Relaxed structures: I4/mmm Ba2HfS4(001) on Fm-3m BaS(100)

4 cells of Ba2HfS4(001) on 5 of BaS(100), with [100] along [01-3]; the film is strained by +2.6% and +2.6% in the plane and −1.2% along its normal. The learned potential PET-MAD placed the film on the substrate, for up to three pairs of terminations. DFT then relaxed up to 6 Å on each side of the interface, with the rest of the substrate held and the rest of the film rigid, and the same atoms of each slab alone.

The interface (54 Ba, 12 Hf and 78 S atoms), relaxed in r2SCAN+rVV10:
144
Lattice="4.517 9.034 0 -9.034 4.517 0 0 0 53.76" pbc="T T F"
Ba -2.255 2.259 7.133
S -9.032 4.519 7.139
S -4.515 4.519 7.139
S 0.002 4.519 7.139
Ba -6.772 6.776 7.133
Ba -2.255 6.776 7.133
Ba 2.262 6.776 7.133
S -4.515 9.036 7.139
S 0.002 9.036 7.139
Ba -2.255 11.293 7.133
S -2.257 2.264 10.265
Ba -9.03 4.521 10.273
Ba -4.513 4.521 10.273
Ba 0.004 4.521 10.273
S -6.774 6.781 10.265
S -2.257 6.781 10.265
S 2.26 6.781 10.265
Ba -4.513 9.038 10.273
Ba 0.004 9.038 10.273
S -2.257 11.298 10.265
S 0 0 13.482
Ba -2.259 2.259 13.482
S -4.517 4.517 13.482
S 0 4.517 13.482
Ba -6.775 6.776 13.482
Ba -2.259 6.776 13.482
Ba 2.259 6.776 13.482
S -4.517 9.034 13.482
S 0 9.034 13.482
Ba -2.258 11.293 13.482
Ba 0 0 16.676
S -2.259 2.259 16.676
Ba -4.517 4.517 16.676
Ba 0 4.517 16.676
S -6.775 6.776 16.676
S -2.259 6.776 16.676
S 2.259 6.776 16.676
Ba -4.517 9.034 16.676
Ba 0 9.034 16.676
S -2.258 11.293 16.676
Ba -2.228 2.259 19.83
S -4.54 9.016 19.835
S -8.982 4.498 19.899
S -4.573 4.508 19.864
S 0.008 4.589 19.862
Ba -6.817 6.806 19.894
Ba -2.285 6.782 19.914
Ba 2.293 6.797 19.887
S 0.027 9.003 19.928
Ba -2.261 11.223 19.88
S -2.163 2.396 22.827
Ba -4.654 4.363 22.913
Ba -0.082 4.713 23.03
Ba -4.581 8.978 23.033
Ba -8.938 4.561 23.103
S -2.524 6.649 23.117
S -6.92 6.88 23.117
S 2.4 6.863 23.111
Ba 0.235 9.066 23.143
S -2.183 11.035 23.052
S -7.348 4.142 26.018
S -0.208 6.171 26.026
S 1.49 10.394 26.044
S -4.851 8.674 26.078
Ba -3.348 5.74 26.241
Ba -1.792 10.168 26.307
Ba 1.129 2.826 26.356
Ba 2.79 7.337 26.414
S -1.638 4.091 28.433
S -0.362 0.817 28.528
Hf -2.713 1.786 28.48
S -5.87 6.282 28.507
S -2.537 7.607 28.512
S -4.989 2.888 28.553
Hf -7.189 4.121 28.574
S 1.86 5.071 28.616
Hf -0.344 6.302 28.584
Hf -4.866 8.614 28.628
S -3.877 10.918 28.6
S 0.828 8.471 28.71
Ba 0.729 2.912 30.749
Ba -3.788 5.171 30.749
Ba 2.987 7.429 30.749
Ba -1.53 9.688 30.749
S -2.66 1.781 31.097
S -7.177 4.039 31.097
S -0.401 6.298 31.097
S -4.918 8.556 31.097
S 0.728 2.908 33.81
S -3.789 5.167 33.81
S 2.986 7.425 33.81
S -1.531 9.684 33.81
Ba -2.661 1.781 34.158
Ba -7.178 4.039 34.158
Ba -0.402 6.298 34.158
Ba -4.919 8.556 34.158
S -0.403 0.653 36.339
S -4.92 2.912 36.339
Hf 0.727 2.911 36.342
S -1.531 4.04 36.342
Hf -3.79 5.17 36.342
S 1.855 5.17 36.339
S -6.048 6.298 36.342
S -2.662 7.429 36.339
Hf 2.986 7.428 36.342
S 0.728 8.557 36.342
Hf -1.531 9.687 36.342
S -3.789 10.815 36.342
Ba -2.659 1.783 38.524
Ba -7.176 4.041 38.524
Ba -0.401 6.3 38.524
Ba -4.918 8.558 38.524
S 0.728 2.91 38.872
S -3.789 5.169 38.872
S 2.987 7.427 38.872
S -1.53 9.686 38.872
S -2.66 1.779 41.585
S -7.177 4.037 41.585
S -0.401 6.296 41.585
S -4.918 8.555 41.585
Ba 0.727 2.91 41.933
Ba -3.79 5.169 41.933
Ba 2.986 7.427 41.933
Ba -1.532 9.686 41.933
S -0.4 0.652 44.116
S -4.917 2.911 44.116
S -1.528 4.039 44.114
S 1.859 5.17 44.116
S -6.045 6.297 44.114
S -2.658 7.428 44.116
S 0.73 8.556 44.114
S -3.787 10.814 44.114
Hf -2.659 1.783 44.157
Hf -7.176 4.041 44.157
Hf -0.401 6.3 44.157
Hf -4.918 8.558 44.157
Ba 0.735 2.915 46.192
Ba -3.782 5.174 46.192
Ba 2.993 7.432 46.192
Ba -1.524 9.691 46.192
S -2.664 1.771 46.646
S -7.181 4.03 46.646
S -0.405 6.288 46.646
S -4.922 8.547 46.646

The strained slab of I4/mmm Ba2HfS4(001) alone (24 Ba, 12 Hf and 48 S atoms), relaxed in r2SCAN+rVV10:
84
Lattice="4.517 9.034 0 -9.034 4.517 0 0 0 34.56" pbc="T T F"
S -2.743 1.592 6.973
S -7.086 4.225 6.973
S -0.316 6.486 6.973
S -5.003 8.368 6.973
Ba 0.876 2.826 7.398
Ba -3.928 5.248 7.399
Ba 2.842 7.503 7.399
Ba -1.383 9.609 7.399
S -1.53 4.039 9.382
S -3.789 10.816 9.382
S -0.398 0.652 9.5
Hf -2.658 1.783 9.466
S -4.916 2.909 9.493
Hf -7.177 4.036 9.466
S 1.858 5.167 9.491
Hf -0.402 6.294 9.465
S -2.657 7.429 9.501
Hf -4.916 8.559 9.466
S -6.044 6.297 9.616
S 0.731 8.555 9.615
Ba 0.731 2.91 11.684
Ba -3.786 5.169 11.684
Ba 2.989 7.427 11.684
Ba -1.528 9.686 11.684
S -2.658 1.779 12.033
S -7.175 4.038 12.033
S -0.399 6.296 12.033
S -4.916 8.555 12.033
S 0.73 2.907 14.746
S -3.787 5.165 14.746
S 2.988 7.424 14.746
S -1.529 9.682 14.746
Ba -2.659 1.779 15.093
Ba -7.176 4.038 15.093
Ba -0.4 6.296 15.093
Ba -4.917 8.555 15.093
S -0.401 0.651 17.274
S -4.918 2.91 17.274
Hf 0.729 2.91 17.277
S -1.529 4.038 17.277
Hf -3.788 5.168 17.277
S 1.857 5.169 17.274
S -6.046 6.297 17.277
S -2.66 7.427 17.274
Hf 2.988 7.427 17.277
S 0.73 8.555 17.277
Hf -1.529 9.685 17.277
S -3.787 10.813 17.277
Ba -2.657 1.781 19.459
Ba -7.174 4.04 19.459
Ba -0.399 6.298 19.459
Ba -4.916 8.557 19.459
S 0.73 2.908 19.807
S -3.787 5.167 19.807
S 2.989 7.425 19.807
S -1.528 9.684 19.807
S -2.658 1.777 22.52
S -7.175 4.036 22.52
S -0.399 6.294 22.52
S -4.916 8.553 22.52
Ba 0.729 2.908 22.868
Ba -3.788 5.167 22.868
Ba 2.987 7.425 22.868
Ba -1.529 9.684 22.868
S -1.526 4.037 25.049
S -6.043 6.295 25.049
S 0.732 8.554 25.049
S -3.785 10.812 25.049
S -0.398 0.651 25.051
Hf -2.657 1.781 25.092
S -4.915 2.909 25.051
Hf -7.174 4.04 25.092
S 1.861 5.168 25.051
Hf -0.399 6.298 25.092
S -2.656 7.426 25.051
Hf -4.916 8.557 25.092
Ba 0.737 2.913 27.127
Ba -3.78 5.172 27.127
Ba 2.995 7.43 27.127
Ba -1.522 9.689 27.127
S -2.662 1.769 27.581
S -7.179 4.028 27.581
S -0.404 6.286 27.581
S -4.92 8.545 27.581
